Relaxed structures from a DFT study of Ti(OtBu)4 adsorbed on hydroxylated α-Al2O3(0001), with 15.3 bridging OH per nm²

They can include metastable forms and reference structures, such as a clean host or a free molecule. Learned potentials proposed many of the starting structures, and made any amorphous part.

The free adsorbate (C16H36O4Ti), relaxed in r2SCAN+rVV10:
57
C16H36O4Ti
Ti 0.149 -0.26 0.405
C -2.438 1.176 -2
C -2.315 1.4 -0.497
C -2.492 2.875 -0.154
C -3.316 0.538 0.265
O -1.002 1.027 -0.101
H -1.697 1.775 -2.532
H -2.271 0.123 -2.237
H -3.431 1.458 -2.356
H -2.377 3.03 0.92
H -1.741 3.474 -0.672
H -3.482 3.226 -0.451
H -3.146 -0.517 0.045
H -4.341 0.794 -0.012
H -3.199 0.688 1.34
C 2.079 2.012 -1.633
C 2.223 0.498 -1.761
C 3.692 0.089 -1.766
C 1.516 -0.004 -3.016
O 1.619 -0.113 -0.63
H 2.583 2.363 -0.732
H 2.519 2.516 -2.496
H 1.024 2.282 -1.567
H 4.177 0.423 -0.848
H 4.214 0.53 -2.618
H 3.779 -0.997 -1.827
H 1.955 0.436 -3.914
H 1.599 -1.09 -3.087
H 0.458 0.264 -2.981
C -1.29 -2.872 -1.851
C -0.646 -3.116 -0.49
C 0.78 -3.632 -0.651
C -1.484 -4.082 0.34
O -0.604 -1.884 0.215
H -1.355 -3.799 -2.424
H -2.299 -2.473 -1.723
H -0.701 -2.152 -2.422
H 1.237 -3.782 0.329
H 1.382 -2.907 -1.202
H 0.791 -4.582 -1.19
H -1.033 -4.219 1.323
H -2.491 -3.685 0.474
H -1.554 -5.054 -0.152
C 1.589 2.137 2.323
C 0.849 1.024 3.062
C -0.477 1.536 3.616
C 1.717 0.446 4.175
O 0.568 -0.034 2.155
H 2.51 1.746 1.887
H 0.964 2.536 1.52
H 1.842 2.955 3.001
H -0.317 2.343 4.334
H -1.012 0.726 4.113
H -1.097 1.913 2.801
H 1.955 1.21 4.918
H 2.648 0.059 3.76
H 1.193 -0.372 4.67

A slab (Al49C16H57O88Ti), relaxed in r2SCAN+rVV10 with the first 35 atoms held:
211
Lattice="12.5758 0 0 -6.2879 10.891 0 0 0 31" pbc="T T F"
Al 0.001 0 5
Al 8.085 1.556 5
Al 3.594 3.112 5
Al -0.897 4.668 5
Al 7.187 6.224 5
Al 2.696 7.78 5
Al -1.796 9.335 5
O 11.002 0.59 5.137
O 1.299 1.069 5.137
O 3.871 1.453 5.137
O 6.511 2.146 5.137
O 9.383 2.625 5.137
O -0.621 3.009 5.137
O 2.019 3.702 5.137
O 4.892 4.181 5.137
O 7.464 4.565 5.137
O -2.472 5.258 5.137
O 0.401 5.737 5.137
O 2.972 6.121 5.137
O 5.612 6.814 5.137
O -4.091 7.293 5.137
O -1.519 7.677 5.137
O 1.121 8.369 5.137
O 3.994 8.848 5.137
O 6.565 9.233 5.137
O -3.37 9.925 5.137
O -0.498 10.404 5.137
O 2.074 10.789 5.137
Al 5.391 1.038 6.002
Al 0.899 2.594 6.002
Al 8.984 4.149 6.002
Al 4.492 5.705 6.002
Al 0.001 7.261 6.002
Al -4.49 8.817 6.002
Al 3.594 10.373 6.002
Al 2.696 0.519 6.281
Al 10.78 2.075 6.281
Al 6.289 3.631 6.281
Al 1.797 5.187 6.281
Al -2.694 6.742 6.281
Al 5.391 8.299 6.281
Al 0.899 9.854 6.281
O 4.276 0.066 7.281
O 6.789 0.559 7.278
O 9.598 0.933 7.28
O -0.215 1.621 7.282
O 2.298 2.115 7.278
O 5.106 2.489 7.279
O 7.869 3.177 7.281
O 10.382 3.671 7.278
O 0.616 4.045 7.278
O 3.377 4.734 7.28
O 5.891 5.227 7.277
O 8.7 5.601 7.279
O -1.114 6.289 7.28
O 1.399 6.783 7.278
O 4.208 7.157 7.279
O 6.97 7.846 7.28
O -3.092 8.339 7.277
O -0.283 8.713 7.278
O 2.479 9.401 7.281
O 4.992 9.895 7.279
O -4.775 10.268 7.28
Al 7.188 6.223 8.149
Al -1.795 9.334 8.149
Al 8.086 1.555 8.152
Al 3.594 3.111 8.151
Al -0.895 4.666 8.151
Al 2.697 7.779 8.152
Al -6.286 10.889 8.153
Al 5.387 1.039 8.612
Al 0.897 2.592 8.612
Al 8.982 4.15 8.611
Al 4.489 5.707 8.61
Al -0.001 7.263 8.61
Al -4.492 8.819 8.611
Al 3.591 10.375 8.613
O 8.361 0.122 9.466
O 11.187 0.477 9.47
O 1.116 0.963 9.471
O 3.868 1.676 9.467
O 6.697 2.034 9.467
O 9.198 2.522 9.467
O -0.622 3.233 9.463
O 2.204 3.589 9.467
O 4.706 4.077 9.462
O 7.463 4.789 9.463
O -2.288 5.145 9.47
O 0.213 5.634 9.464
O 2.971 6.347 9.463
O 5.795 6.701 9.467
O 8.299 7.187 9.463
O -1.519 7.899 9.46
O 1.305 8.259 9.469
O 3.808 8.745 9.468
O 6.564 9.456 9.465
O -3.186 9.814 9.468
O -0.682 10.3 9.466
Al 2.698 0.517 10.398
Al 10.781 2.073 10.387
Al 6.29 3.632 10.382
Al 1.798 5.188 10.382
Al -2.693 6.74 10.384
Al 5.389 8.298 10.387
Al 0.901 9.854 10.39
Al 12.559 0.017 10.725
Al 8.064 1.578 10.724
Al 3.573 3.131 10.721
Al -0.919 4.688 10.723
Al 7.165 6.244 10.719
Al 2.673 7.802 10.725
Al -1.815 9.353 10.715
O 6.938 0.447 11.614
H 4.829 0.598 11.637
O 9.605 1.103 11.571
O -0.413 1.546 11.62
O 2.451 2.003 11.621
H 0.344 2.157 11.625
O 5.12 2.66 11.556
O 7.663 3.1 11.632
O -2.037 3.553 11.617
O 0.628 4.216 11.558
O 3.173 4.658 11.619
O 6.039 5.115 11.609
H 3.927 5.272 11.643
O 8.704 5.77 11.572
O -1.319 6.209 11.632
O 1.549 6.668 11.611
O 4.215 7.325 11.571
O 6.766 7.771 11.618
O -2.94 8.219 11.598
H 7.512 8.395 11.619
O -0.276 8.88 11.568
O 2.273 9.323 11.631
O 5.145 9.781 11.618
O -4.764 10.434 11.577
O -2.213 10.875 11.626
H 8.415 3.716 11.655
H -0.566 6.824 11.652
H 3.026 9.939 11.655
H 7.331 0.161 12.442
H -1.63 3.257 12.435
H 6.435 4.825 12.435
H 1.946 6.379 12.436
H -2.542 7.928 12.422
H 5.54 9.498 12.446
H 9.757 1.374 12.477
H 2.811 1.728 12.469
H 5.304 2.908 12.461
H 0.79 4.472 12.465
H 8.856 6.058 12.472
H 4.381 7.589 12.475
H -0.121 9.135 12.477
H -4.6 10.649 12.497
H -4.446 7.996 13.748
H 3.76 3.693 13.78
H -2.316 9.567 13.797
H 11.309 1.13 13.941
H 5.191 1.381 13.853
H 0.569 2.819 13.871
H -0.565 4.091 14.391
H 10.113 2.312 14.54
H 6.415 2.403 14.636
H -1.51 8.162 14.553
C 0.132 3.321 14.737
H 5.024 4.486 14.742
H -3.605 6.739 14.693
C -2.092 9.069 14.743
C 10.887 1.595 14.835
C 5.54 1.771 14.811
C 4.128 3.86 14.793
C -4.185 7.666 14.754
H 0.934 3.807 15.297
H 3.36 4.417 15.335
H 7.465 7.457 15.293
H -1.479 9.747 15.341
H 5.85 0.922 15.423
H 10.422 0.825 15.454
O 3.245 1.755 15.464
C 4.427 2.549 15.512
C -3.385 8.74 15.487
O -4.194 9.911 15.522
C -0.584 2.302 15.617
O 0.349 1.313 16.023
Ti 2.023 0.686 16.241
H -1.886 3.724 16.605
C -1.145 2.966 16.87
H -2.472 7.391 16.912
C -3.084 8.296 16.914
C 4.792 2.812 16.969
H 5.713 3.395 17.03
H -0.343 3.449 17.432
H -4.012 8.087 17.45
H 4.937 1.87 17.502
H 10.953 2.224 17.511
H 3.994 3.367 17.465
H -2.545 9.079 17.451
O 2.422 0.581 17.989
H -0.096 0.529 18.796
H -5.65 9.829 19.047
H 1.26 2.618 19.198
C 1.99 0.594 19.343
C -5.685 10.856 19.415
H 2.947 2.491 19.727
C 1.955 2.044 19.812
H -3.261 9.645 19.8
H 3.996 0.217 20.047
C -3.289 10.677 20.153
H -6.054 10.845 20.443
H 1.633 2.107 20.853
H -3.558 10.676 21.211

A slab (Al49C16H57O88Ti), relaxed in r2SCAN+rVV10 with the first 35 atoms held:
211
Lattice="12.5758 0 0 -6.2879 10.891 0 0 0 31" pbc="T T F"
Al 0.001 0 5
Al 8.085 1.556 5
Al 3.594 3.112 5
Al -0.897 4.668 5
Al 7.187 6.224 5
Al 2.696 7.78 5
Al -1.796 9.335 5
O 11.002 0.59 5.137
O 1.299 1.069 5.137
O 3.871 1.453 5.137
O 6.511 2.146 5.137
O 9.383 2.625 5.137
O -0.621 3.009 5.137
O 2.019 3.702 5.137
O 4.892 4.181 5.137
O 7.464 4.565 5.137
O -2.472 5.258 5.137
O 0.401 5.737 5.137
O 2.972 6.121 5.137
O 5.612 6.814 5.137
O -4.091 7.293 5.137
O -1.519 7.677 5.137
O 1.121 8.369 5.137
O 3.994 8.848 5.137
O 6.565 9.233 5.137
O -3.37 9.925 5.137
O -0.498 10.404 5.137
O 2.074 10.789 5.137
Al 5.391 1.038 6.002
Al 0.899 2.594 6.002
Al 8.984 4.149 6.002
Al 4.492 5.705 6.002
Al 0.001 7.261 6.002
Al -4.49 8.817 6.002
Al 3.594 10.373 6.002
Al 2.696 0.519 6.281
Al 10.78 2.075 6.281
Al 6.288 3.632 6.281
Al 1.797 5.187 6.28
Al -2.695 6.743 6.282
Al 5.391 8.298 6.281
Al 0.899 9.854 6.28
O 4.275 0.066 7.282
O 6.789 0.559 7.277
O 9.598 0.932 7.277
O -0.216 1.62 7.282
O 2.298 2.115 7.279
O 5.106 2.488 7.278
O 7.867 3.178 7.281
O 10.382 3.671 7.278
O 0.614 4.044 7.279
O 3.377 4.732 7.278
O 5.891 5.228 7.278
O 8.699 5.601 7.28
O -1.116 6.289 7.282
O 1.397 6.782 7.276
O 4.208 7.157 7.277
O 6.971 7.846 7.28
O -3.091 8.339 7.279
O -0.284 8.712 7.28
O 2.479 9.4 7.281
O 4.992 9.894 7.279
O -4.774 10.268 7.28
Al 8.086 1.555 8.146
Al 3.595 3.113 8.149
Al 2.696 7.776 8.149
Al -0.898 4.665 8.151
Al 7.187 6.225 8.155
Al -1.796 9.334 8.152
Al -6.285 10.887 8.153
Al 5.386 1.04 8.611
Al 0.896 2.592 8.61
Al 8.977 4.151 8.612
Al 4.492 5.708 8.612
Al -0.004 7.261 8.611
Al -4.494 8.817 8.614
Al 3.593 10.37 8.61
O 8.36 0.121 9.459
O 11.186 0.476 9.47
O 1.114 0.965 9.47
O 3.87 1.677 9.468
O 6.689 2.033 9.47
O 9.2 2.517 9.459
O -0.622 3.232 9.465
O 2.201 3.588 9.466
O 4.704 4.076 9.463
O 7.458 4.791 9.466
O -2.29 5.144 9.471
O 0.211 5.631 9.465
O 2.968 6.342 9.454
O 5.798 6.707 9.465
O 8.3 7.19 9.469
O -1.52 7.9 9.468
O 1.302 8.254 9.467
O 3.808 8.74 9.466
O 6.565 9.456 9.466
O -3.186 9.814 9.472
O -0.685 10.3 9.467
Al 2.698 0.519 10.391
Al 10.783 2.072 10.384
Al 6.284 3.635 10.4
Al 1.797 5.185 10.377
Al -2.695 6.742 10.39
Al 5.39 8.295 10.4
Al 0.897 9.852 10.379
Al 12.558 0.019 10.725
Al 8.065 1.574 10.709
Al 3.569 3.133 10.718
Al -0.92 4.688 10.723
Al 7.161 6.242 10.728
Al 2.68 7.795 10.717
Al -1.819 9.356 10.725
O 6.942 0.448 11.613
O 9.603 1.096 11.567
O -0.422 1.542 11.632
O 2.448 2.001 11.616
O 5.103 2.673 11.591
O 7.675 3.104 11.593
O -2.045 3.553 11.61
H 8.418 3.731 11.591
O 0.622 4.21 11.57
O 3.173 4.659 11.619
O 6.026 5.121 11.6
H 3.93 5.271 11.623
O 8.707 5.77 11.569
O -1.319 6.208 11.632
O 1.554 6.66 11.605
O 4.212 7.335 11.569
O 6.767 7.763 11.636
O -2.939 8.223 11.619
O -0.276 8.884 11.577
O 2.274 9.331 11.605
O 5.148 9.78 11.608
H 3.026 9.948 11.604
O -4.764 10.435 11.573
O -2.216 10.878 11.635
H 4.824 0.603 11.663
H 0.329 2.159 11.652
H -0.564 6.821 11.657
H 7.522 8.377 11.658
H 7.355 0.153 12.429
H 2.861 1.715 12.435
H -1.65 3.268 12.437
H 1.975 6.352 12.412
H -2.534 7.928 12.438
H 5.532 9.463 12.43
H 9.769 1.363 12.471
H 5.214 3.027 12.475
H 0.788 4.483 12.472
H 6.262 4.943 12.518
H 8.851 6.042 12.475
H 4.368 7.425 12.514
H -0.132 9.182 12.475
H -4.601 10.698 12.478
H 6.82 2.425 13.534
H 8.553 4.166 13.606
H 1.854 8.095 13.559
H 3.766 9.597 13.623
H 3.624 3.431 14.47
H 2.488 4.775 14.46
C 6.691 2.446 14.616
C 1.871 7.942 14.637
C 8.521 4.151 14.693
O 6.206 4.808 14.688
O 4.161 7.182 14.702
H 7.954 7.251 14.685
H 6.791 8.574 14.685
C 3.773 9.556 14.711
H 1.905 3.13 14.773
H 5.651 2.237 14.874
H 1.549 6.925 14.872
H 7.307 1.651 15.047
H 9.241 3.407 15.046
C 2.727 3.828 14.951
H 8.827 5.125 15.08
H 1.152 8.632 15.088
H -4.095 8.885 15.123
H 4.786 9.741 15.074
H 3.128 10.357 15.083
C 7.123 3.794 15.184
C 3.262 8.207 15.202
C 7.662 8.167 15.204
Ti 5.165 5.975 15.656
C 2.957 4.034 16.446
H 4.235 2.294 16.633
O 4.021 4.972 16.638
H 1.393 5.524 16.625
C 7.098 3.747 16.711
O 6.265 6.927 16.732
C 7.334 7.875 16.667
C 3.215 8.182 16.729
H -3.683 6.381 16.875
H 6.043 9.606 16.871
H 2.541 2 17.048
H 0.884 3.884 17.045
C 3.356 2.723 17.116
H 7.803 2.989 17.059
H 6.107 3.487 17.082
C 1.706 4.599 17.111
H 7.386 4.704 17.144
H 2.837 7.228 17.096
H 2.55 8.972 17.083
H 4.202 8.347 17.16
C -4.036 7.277 17.386
H -3.217 7.998 17.417
C 6.886 9.145 17.386
H -4.872 9.868 17.419
H 3.586 2.891 18.169
H 1.901 4.81 18.164
H 8.272 7.01 18.41
H 6.585 8.913 18.408

A slab (Al49C16H57O88Ti), relaxed in r2SCAN+rVV10 with the first 35 atoms held:
211
Lattice="12.5758 0 0 -6.2879 10.891 0 0 0 31" pbc="T T F"
Al 0.001 0 5
Al 8.085 1.556 5
Al 3.594 3.112 5
Al -0.897 4.668 5
Al 7.187 6.224 5
Al 2.696 7.78 5
Al -1.796 9.335 5
O 11.002 0.59 5.137
O 1.299 1.069 5.137
O 3.871 1.453 5.137
O 6.511 2.146 5.137
O 9.383 2.625 5.137
O -0.621 3.009 5.137
O 2.019 3.702 5.137
O 4.892 4.181 5.137
O 7.464 4.565 5.137
O -2.472 5.258 5.137
O 0.401 5.737 5.137
O 2.972 6.121 5.137
O 5.612 6.814 5.137
O -4.091 7.293 5.137
O -1.519 7.677 5.137
O 1.121 8.369 5.137
O 3.994 8.848 5.137
O 6.565 9.233 5.137
O -3.37 9.925 5.137
O -0.498 10.404 5.137
O 2.074 10.789 5.137
Al 5.391 1.038 6.002
Al 0.899 2.594 6.002
Al 8.984 4.149 6.002
Al 4.492 5.705 6.002
Al 0.001 7.261 6.002
Al -4.49 8.817 6.002
Al 3.594 10.373 6.002
Al 2.696 0.519 6.281
Al 10.78 2.075 6.281
Al 6.289 3.631 6.281
Al 1.797 5.187 6.281
Al -2.694 6.742 6.28
Al 5.391 8.298 6.281
Al 0.899 9.854 6.28
O 4.275 0.066 7.28
O 6.789 0.558 7.277
O 9.599 0.933 7.279
O -0.215 1.621 7.282
O 2.297 2.115 7.279
O 5.106 2.488 7.28
O 7.869 3.177 7.28
O 10.383 3.671 7.278
O 0.616 4.045 7.279
O 3.377 4.732 7.282
O 5.891 5.226 7.278
O 8.699 5.6 7.278
O -1.114 6.289 7.28
O 1.399 6.783 7.279
O 4.208 7.156 7.279
O 6.97 7.845 7.28
O -3.092 8.339 7.278
O -0.283 8.712 7.279
O 2.479 9.4 7.281
O 4.993 9.894 7.279
O -4.774 10.268 7.28
Al 8.086 1.553 8.15
Al -0.896 4.667 8.149
Al -1.795 9.335 8.15
Al 3.594 3.109 8.154
Al 7.187 6.222 8.15
Al 2.698 7.777 8.152
Al -6.285 10.89 8.152
Al 5.387 1.039 8.612
Al 0.897 2.592 8.613
Al 8.98 4.149 8.611
Al 4.489 5.703 8.612
Al -0.002 7.263 8.61
Al -4.492 8.817 8.612
Al 3.593 10.373 8.612
O 8.364 0.12 9.463
O 11.188 0.478 9.469
O 1.115 0.964 9.47
O 3.866 1.674 9.466
O 6.699 2.033 9.464
O 9.2 2.52 9.466
O -0.622 3.234 9.463
O 2.201 3.587 9.472
O 4.706 4.071 9.467
O 7.462 4.786 9.463
O -2.289 5.146 9.467
O 0.214 5.635 9.464
O 2.97 6.345 9.464
O 5.795 6.699 9.466
O 8.298 7.185 9.462
O -1.521 7.9 9.461
O 1.305 8.257 9.471
O 3.808 8.743 9.468
O 6.567 9.457 9.467
O -3.188 9.814 9.471
O -0.685 10.3 9.464
Al 2.696 0.517 10.398
Al 10.783 2.074 10.387
Al 6.291 3.626 10.389
Al 1.796 5.185 10.384
Al -2.696 6.741 10.384
Al 5.393 8.296 10.386
Al 0.9 9.853 10.386
Al 12.558 0.02 10.724
Al 8.068 1.577 10.719
Al 3.575 3.128 10.727
Al -0.923 4.69 10.718
Al 7.165 6.238 10.72
Al 2.674 7.8 10.726
Al -1.818 9.352 10.718
O 6.943 0.444 11.602
H 4.823 0.601 11.64
O 9.607 1.1 11.572
O -0.419 1.547 11.623
O 2.453 2.002 11.625
O 5.12 2.646 11.559
O 7.663 3.095 11.63
O -2.044 3.556 11.611
O 0.614 4.222 11.574
O 3.175 4.659 11.614
O 6.036 5.11 11.605
H 3.929 5.274 11.627
O 8.706 5.764 11.567
O -1.322 6.211 11.629
O 1.554 6.665 11.62
O 4.218 7.322 11.57
O 6.767 7.763 11.617
O -2.95 8.22 11.6
H 7.525 8.373 11.632
O -0.277 8.88 11.567
O 2.274 9.322 11.634
O 5.141 9.779 11.608
O -4.769 10.446 11.588
O -2.215 10.872 11.633
H 0.334 2.163 11.653
H 8.414 3.712 11.656
H -0.572 6.83 11.65
H 3.029 9.936 11.652
H 7.341 0.155 12.426
H -1.642 3.274 12.437
H 6.404 4.824 12.445
H 1.973 6.361 12.43
H -2.567 7.935 12.432
H 5.516 9.503 12.447
H 9.765 1.37 12.476
H 2.827 1.727 12.467
H 5.323 2.797 12.482
H 0.736 4.538 12.469
H 8.873 6.021 12.474
H 4.395 7.575 12.476
H -0.133 9.173 12.467
H -4.603 10.727 12.49
H 2.02 3.628 13.711
H 4.406 4.23 13.734
H -0.324 0.572 13.84
H 7.13 9.091 13.788
H 5.913 0.09 13.997
H -2.247 9.334 13.99
H -1.117 7.981 14.263
H 0.852 9.719 14.303
C 1.918 4.01 14.728
H 1.674 5.077 14.686
C 4.381 4.5 14.79
H 4.255 5.585 14.847
H 5.81 8.487 14.809
C -1.734 8.742 14.752
C 6.789 8.975 14.817
C 0.144 10.411 14.771
C 11.985 0.354 14.876
H 4.702 10.79 14.89
H 1.099 3.487 15.227
H 5.326 4.233 15.269
H 7.492 8.312 15.325
O 1.711 0.043 15.414
H 6.997 0.218 15.392
H -0.638 1.3 15.421
H -2.483 8.238 15.366
O 3.507 2.39 15.457
C 3.225 3.786 15.485
C -5.859 10.32 15.533
C -0.879 9.66 15.619
O -1.725 10.625 16.222
Ti 3.119 0.805 16.255
H 0.486 8.133 16.32
C -0.195 8.879 16.736
C 3.102 4.253 16.931
H 2.875 5.321 16.968
C 6.385 10.114 17.007
H 5.401 9.654 17.112
H -0.938 8.367 17.349
H 2.307 3.708 17.443
H 0.377 9.555 17.375
H 0.1 0.175 17.539
H 4.038 4.079 17.465
H -5.451 9.459 17.471
O 2.693 1.09 17.977
H 5.195 0.735 18.775
H -2.715 9.71 18.985
H 4.676 2.383 19.171
C 3.116 0.898 19.325
C 4.573 1.332 19.444
H -4.363 10.003 19.575
C -3.32 10.31 19.668
H 2.307 2.807 19.93
H 1.171 1.456 20.078
C 2.213 1.755 20.205
H 4.932 1.202 20.467
H -2.99 10.116 20.69
H 2.482 1.644 21.257

A slab (Al49C16H57O88Ti), relaxed in r2SCAN+rVV10 with the first 35 atoms held:
211
Lattice="12.5758 0 0 -6.2879 10.891 0 0 0 31" pbc="T T F"
Al 0.001 0 5
Al 8.085 1.556 5
Al 3.594 3.112 5
Al -0.897 4.668 5
Al 7.187 6.224 5
Al 2.696 7.78 5
Al -1.796 9.335 5
O 11.002 0.59 5.137
O 1.299 1.069 5.137
O 3.871 1.453 5.137
O 6.511 2.146 5.137
O 9.383 2.625 5.137
O -0.621 3.009 5.137
O 2.019 3.702 5.137
O 4.892 4.181 5.137
O 7.464 4.565 5.137
O -2.472 5.258 5.137
O 0.401 5.737 5.137
O 2.972 6.121 5.137
O 5.612 6.814 5.137
O -4.091 7.293 5.137
O -1.519 7.677 5.137
O 1.121 8.369 5.137
O 3.994 8.848 5.137
O 6.565 9.233 5.137
O -3.37 9.925 5.137
O -0.498 10.404 5.137
O 2.074 10.789 5.137
Al 5.391 1.038 6.002
Al 0.899 2.594 6.002
Al 8.984 4.149 6.002
Al 4.492 5.705 6.002
Al 0.001 7.261 6.002
Al -4.49 8.817 6.002
Al 3.594 10.373 6.002
Al 2.695 0.519 6.281
Al 10.78 2.075 6.281
Al 6.289 3.631 6.28
Al 1.797 5.187 6.281
Al -2.694 6.742 6.281
Al 5.39 8.299 6.281
Al 0.899 9.854 6.28
O 4.275 0.065 7.281
O 6.788 0.559 7.278
O 9.598 0.933 7.278
O -0.217 1.621 7.281
O 2.297 2.115 7.278
O 5.106 2.489 7.278
O 7.868 3.177 7.279
O 10.382 3.671 7.278
O 0.614 4.044 7.279
O 3.376 4.733 7.28
O 5.89 5.227 7.278
O 8.699 5.6 7.278
O -1.114 6.288 7.281
O 1.399 6.782 7.278
O 4.208 7.156 7.28
O 6.969 7.845 7.281
O -3.093 8.338 7.278
O -0.283 8.712 7.278
O 2.479 9.4 7.28
O 4.992 9.894 7.279
O -4.775 10.267 7.28
Al 8.086 1.555 8.149
Al 3.594 3.111 8.15
Al 7.187 6.222 8.15
Al -0.898 4.666 8.152
Al 2.696 7.778 8.152
Al -1.795 9.332 8.15
Al -6.287 10.89 8.152
Al 5.386 1.038 8.61
Al 0.894 2.594 8.612
Al 8.98 4.15 8.61
Al 4.489 5.707 8.612
Al -0.002 7.26 8.611
Al -4.495 8.817 8.613
Al 3.591 10.372 8.612
O 8.358 0.121 9.459
O 11.184 0.478 9.47
O 1.111 0.964 9.464
O 3.869 1.676 9.464
O 6.691 2.034 9.468
O 9.194 2.522 9.464
O -0.624 3.231 9.466
O 2.201 3.589 9.467
O 4.704 4.075 9.464
O 7.461 4.787 9.461
O -2.288 5.144 9.468
O 0.214 5.631 9.468
O 2.972 6.343 9.467
O 5.794 6.702 9.471
O 8.298 7.186 9.464
O -1.52 7.899 9.462
O 1.305 8.255 9.466
O 3.808 8.742 9.467
O 6.561 9.455 9.468
O -3.187 9.813 9.468
O -0.685 10.299 9.466
Al 2.695 0.517 10.384
Al 10.777 2.072 10.389
Al 6.287 3.63 10.385
Al 1.796 5.184 10.389
Al -2.692 6.739 10.386
Al 5.389 8.296 10.398
Al 0.899 9.851 10.383
Al 12.554 0.018 10.724
Al 8.057 1.576 10.717
Al 3.57 3.131 10.72
Al -0.921 4.686 10.725
Al 7.167 6.243 10.718
Al 2.674 7.796 10.722
Al -1.817 9.354 10.722
O 6.935 0.442 11.608
H 4.826 0.599 11.65
O 9.595 1.105 11.565
O -0.421 1.54 11.629
O 2.444 1.999 11.607
O 5.109 2.658 11.574
O 7.66 3.096 11.631
O -2.046 3.553 11.613
H 8.412 3.712 11.648
O 0.621 4.209 11.57
O 3.17 4.653 11.624
O 6.04 5.11 11.602
H 3.921 5.27 11.637
O 8.707 5.764 11.563
O -1.322 6.207 11.63
O 1.549 6.666 11.613
O 4.212 7.331 11.587
O 6.768 7.766 11.626
O -2.944 8.219 11.6
H 7.518 8.385 11.639
O -0.276 8.877 11.568
O 2.275 9.324 11.613
O 5.136 9.784 11.613
H 3.031 9.937 11.617
O -4.766 10.436 11.565
O -2.217 10.877 11.631
H 0.331 2.156 11.651
H -0.569 6.822 11.653
H 7.335 0.161 12.435
H 2.838 1.711 12.433
H -1.657 3.269 12.444
H 6.431 4.829 12.432
H 1.947 6.387 12.442
H -2.566 7.933 12.435
H 9.72 1.402 12.466
H 5.265 2.949 12.472
H 0.788 4.471 12.476
H 8.876 6 12.475
H 4.36 7.617 12.49
H -0.102 9.131 12.474
H 5.48 9.522 12.471
H -4.605 10.707 12.469
H 4.566 5.664 13.782
H 6.975 6.519 13.775
H 2.817 10.362 13.784
H 11.023 1.291 13.887
H -4.345 8.958 13.914
H -2.82 9.851 13.97
H 0.796 0.361 14.35
H 2.363 1.172 14.595
H 9.763 2.347 14.602
H 7.406 4.987 14.594
C -3.549 9.306 14.576
H 7.987 0.555 14.653
C 7.099 6.028 14.743
C 10.543 1.609 14.817
H 4.94 4.25 14.778
C 4.69 5.315 14.807
C 2.493 10.7 14.769
H -3.066 8.43 15.017
C 1.58 0.583 15.079
H 3.741 5.428 15.336
H 7.888 6.545 15.293
H 2.086 9.839 15.304
H 11.307 2.089 15.432
C 9.955 0.4 15.544
C 5.785 6.105 15.518
O 5.373 7.467 15.545
O 4.681 10.3 15.605
C -4.124 10.195 15.672
H 1.132 1.195 15.866
H 4.068 0.152 16.253
O -5.163 9.474 16.325
Ti 5.669 9.036 16.413
C -3.064 10.527 16.716
H 8.737 1.521 16.938
C 5.969 5.607 16.947
C 9.533 0.774 16.96
H 6.248 4.551 16.956
H -2.698 9.612 17.183
H 6.758 6.174 17.446
H 2.808 0.281 17.493
H 10.381 1.188 17.509
H 5.044 5.731 17.514
H 2.885 10.783 17.493
O 5.248 8.881 18.159
H -5.625 10.78 18.857
H 7.677 8.365 19.052
H 11.605 0.363 19.366
C 5.708 9.132 19.483
C 6.155 10.588 19.579
H 6.551 7.155 19.699
C 6.875 8.194 19.773
H 3.703 9.517 20.184
H 4.209 7.825 20.322
C 4.54 8.86 20.425
H -6.046 10.813 20.58
H 7.268 8.365 20.777
H 4.833 9.032 21.462

The free adsorbate (C16H36O4Ti), relaxed in r2SCAN+rVV10:
57
C16H36O4Ti
Ti -0.155 -0.167 -0.202
C -0.292 1.178 3.167
C 0.117 -0.255 2.839
C 1.32 -0.684 3.67
C -1.057 -1.208 3.042
O 0.51 -0.311 1.469
H 0.549 1.856 3.014
H -1.112 1.487 2.516
H -0.619 1.259 4.205
H 1.615 -1.701 3.406
H 2.163 -0.019 3.481
H 1.084 -0.655 4.735
H -1.9 -0.901 2.419
H -1.379 -1.212 4.085
H -0.77 -2.223 2.762
C 3.358 0.785 -0.881
C 2.139 1.662 -1.151
C 2.244 2.336 -2.514
C 1.968 2.697 -0.043
O 0.987 0.828 -1.181
H 3.245 0.277 0.079
H 3.462 0.033 -1.664
H 4.269 1.386 -0.852
H 2.325 1.583 -3.299
H 3.122 2.984 -2.559
H 1.356 2.94 -2.705
H 2.83 3.365 0.001
H 1.073 3.295 -0.221
H 1.866 2.195 0.921
C -3.86 1.646 0.331
C -2.728 1.504 -0.681
C -2.042 2.843 -0.923
C -3.241 0.91 -1.989
O -1.782 0.599 -0.129
H -4.629 2.325 -0.043
H -4.315 0.674 0.524
H -3.476 2.043 1.273
H -1.204 2.715 -1.61
H -1.66 3.245 0.018
H -2.739 3.566 -1.352
H -2.418 0.797 -2.697
H -3.678 -0.072 -1.809
H -3.999 1.555 -2.437
C 1.779 -2.738 -1.615
C 0.355 -3.039 -1.154
C 0.367 -3.819 0.157
C -0.411 -3.798 -2.232
O -0.328 -1.813 -0.937
H 1.759 -2.115 -2.51
H 2.322 -2.202 -0.834
H 2.319 -3.66 -1.839
H 0.879 -4.776 0.036
H -0.655 -4.008 0.489
H 0.882 -3.243 0.928
H 0.058 -4.762 -2.436
H -0.434 -3.217 -3.155
H -1.439 -3.971 -1.908
